Relaxed structures: P21/m Ir4Si5(001) on P63/mmc NbSe2(0001)

1 cell of Ir4Si5(001) on 2 of NbSe2(0001), with [010] along [11-20]; the film is strained by +1.9% and −4.0% in the plane and +0.9% along its normal. The learned potential PET-MAD placed the film on the substrate, for up to three pairs of terminations. DFT then relaxed up to 6 Å on each side of the interface, with the rest of the substrate held and the rest of the film rigid, and the same atoms of each slab alone.

The interface (8 Ir, 4 Nb, 8 Se and 10 Si atoms), relaxed in r2SCAN+rVV10:
30
Lattice="3.4666 0 0 0 6.0043 0 0 0 36" pbc="T T F"
Se 3.458 2.002 6.563
Se 1.724 5.004 6.563
Nb 3.461 0.002 8.23
Nb 1.728 3.004 8.23
Se 3.461 2.007 9.88
Se 1.727 5.009 9.88
Se 3.462 3.976 12.789
Se 1.728 1.01 12.867
Nb 1.728 3.088 14.487
Nb 3.462 5.892 14.454
Se 1.728 1.001 16.012
Se 3.461 3.987 16.222
Si 1.726 1 18.29
Si 3.459 3.937 18.854
Ir 3.459 1.692 19.687
Ir 1.726 5.212 19.737
Si 1.726 3.027 20.768
Si 3.459 0.033 21.541
Ir 3.459 2.283 22.486
Ir 1.726 4.693 22.501
Si 1.726 0.945 23.394
Si 3.459 4.022 24.16
Ir 3.459 1.723 25.311
Ir 1.724 5.359 25.258
Si 1.727 3.112 25.892
Si 3.458 5.851 26.929
Si 3.459 2.514 27.651
Ir 1.724 4.112 28.013
Ir 3.459 0.684 29.085
Si 1.727 2.19 29.5

The strained slab of P21/m Ir4Si5(001) alone (8 Ir and 10 Si atoms), relaxed in r2SCAN+rVV10:
18
Lattice="3.4666 0 0 0 6.0043 0 0 0 25.6" pbc="T T F"
Si 1.724 1.03 7.168
Si 3.458 3.917 7.997
Ir 3.458 1.661 8.663
Ir 1.725 5.239 8.688
Si 1.725 3.008 9.775
Si 3.458 0.041 10.513
Ir 3.458 2.289 11.471
Ir 1.725 4.708 11.461
Si 1.725 0.95 12.39
Si 3.459 4.022 13.139
Ir 1.724 5.358 14.237
Ir 3.458 1.722 14.291
Si 1.726 3.112 14.872
Si 3.457 5.85 15.909
Si 3.458 2.514 16.631
Ir 1.723 4.111 16.992
Ir 3.458 0.683 18.065
Si 1.726 2.189 18.48

The interface (8 Ir, 4 Nb, 8 Se and 10 Si atoms), relaxed in r2SCAN+rVV10:
30
Lattice="3.4666 0 0 0 6.0043 0 0 0 38.4" pbc="T T F"
Se 3.458 2.002 7.66
Se 1.724 5.004 7.66
Nb 3.461 0.002 9.327
Nb 1.728 3.004 9.327
Se 3.461 2.007 10.976
Se 1.727 5.009 10.976
Se 1.735 1.029 13.89
Se 0.002 4.042 13.957
Nb 0.002 0.111 15.553
Nb 1.735 2.958 15.563
Se 0.002 4.065 17.133
Se 1.735 1.014 17.3
Si 0.003 4.7 19.408
Ir 1.736 0.257 19.762
Ir 0.003 2.85 20.928
Si 1.736 4.462 21.292
Si 1.736 1.061 21.978
Si 0.003 3.812 23.04
Ir 1.736 5.186 23.64
Ir 0.003 1.563 23.669
Si 1.737 2.898 24.793
Si 0.002 6.003 25.525
Ir 0.002 2.252 26.442
Ir 1.734 4.656 26.435
Si 1.737 0.898 27.401
Si 0.001 3.948 28.154
Ir 0.002 1.675 29.209
Ir 1.733 5.285 29.245
Si 1.736 3.026 29.9
Si 3.464 5.932 30.799

The strained slab of P21/m Ir4Si5(001) alone (8 Ir and 10 Si atoms), relaxed in r2SCAN+rVV10:
18
Lattice="3.4666 0 0 0 6.0043 0 0 0 25.6" pbc="T T F"
Si 0.004 4.712 7.083
Ir 1.738 0.216 7.51
Ir 0.004 2.822 8.614
Si 1.738 4.421 8.964
Si 1.738 1.094 9.665
Si 0.004 3.82 10.722
Ir 0.004 1.573 11.349
Ir 1.737 5.2 11.289
Si 1.738 2.912 12.468
Si 0.003 0.013 13.2
Ir 0.003 2.266 14.118
Ir 1.735 4.67 14.111
Si 1.739 0.912 15.077
Si 0.003 3.962 15.83
Ir 0.003 1.688 16.885
Ir 1.734 5.298 16.921
Si 1.737 3.04 17.576
Si 3.465 5.946 18.475

The interface (8 Ir, 4 Nb, 8 Se and 10 Si atoms), relaxed in r2SCAN+rVV10:
30
Lattice="3.4666 0 0 0 6.0043 0 0 0 35.84" pbc="T T F"
Se 3.458 2.002 6.668
Se 1.724 5.004 6.668
Nb 3.461 0.002 8.335
Nb 1.728 3.004 8.335
Se 3.461 2.007 9.985
Se 1.727 5.009 9.985
Se 1.738 1.043 12.949
Se 0.005 3.993 12.9
Nb 0.005 5.95 14.537
Nb 1.739 3.091 14.597
Se 1.739 1.012 16.141
Se 0.005 4.044 16.306
Ir 1.738 0.733 18.564
Si 0.005 5.059 18.641
Si 0.005 2.18 19.456
Si 1.738 5.436 20.5
Ir 0.005 4.037 20.968
Ir 1.738 1.67 21.215
Si 0.005 0.33 22.239
Si 1.737 3.258 22.991
Ir 1.739 0.993 23.921
Ir 0.003 4.589 23.878
Si 0.007 2.351 24.838
Si 1.74 5.26 25.603
Ir 0.005 3.934 26.645
Ir 1.739 1.591 26.687
Si 0.007 0.224 27.28
Si 1.739 3.338 28.482
Si 1.738 0.809 29.175
Ir 0.002 5.157 29.228

The strained slab of P21/m Ir4Si5(001) alone (8 Ir and 10 Si atoms), relaxed in r2SCAN+rVV10:
18
Lattice="3.4666 0 0 0 6.0043 0 0 0 24" pbc="T T F"
Ir 1.738 0.571 6.657
Si 0.005 4.971 6.768
Si 0.005 2.186 7.46
Si 1.738 5.424 8.606
Ir 0.004 4.025 9.125
Ir 1.738 1.676 9.296
Si 0.005 0.331 10.316
Si 1.737 3.253 11.08
Ir 1.739 0.997 12.023
Ir 0.003 4.593 11.98
Si 0.007 2.355 12.94
Si 1.739 5.264 13.705
Ir 0.005 3.938 14.747
Ir 1.739 1.595 14.789
Si 0.007 0.228 15.383
Si 1.738 3.342 16.585
Si 1.737 0.813 17.277
Ir 0.002 5.16 17.33
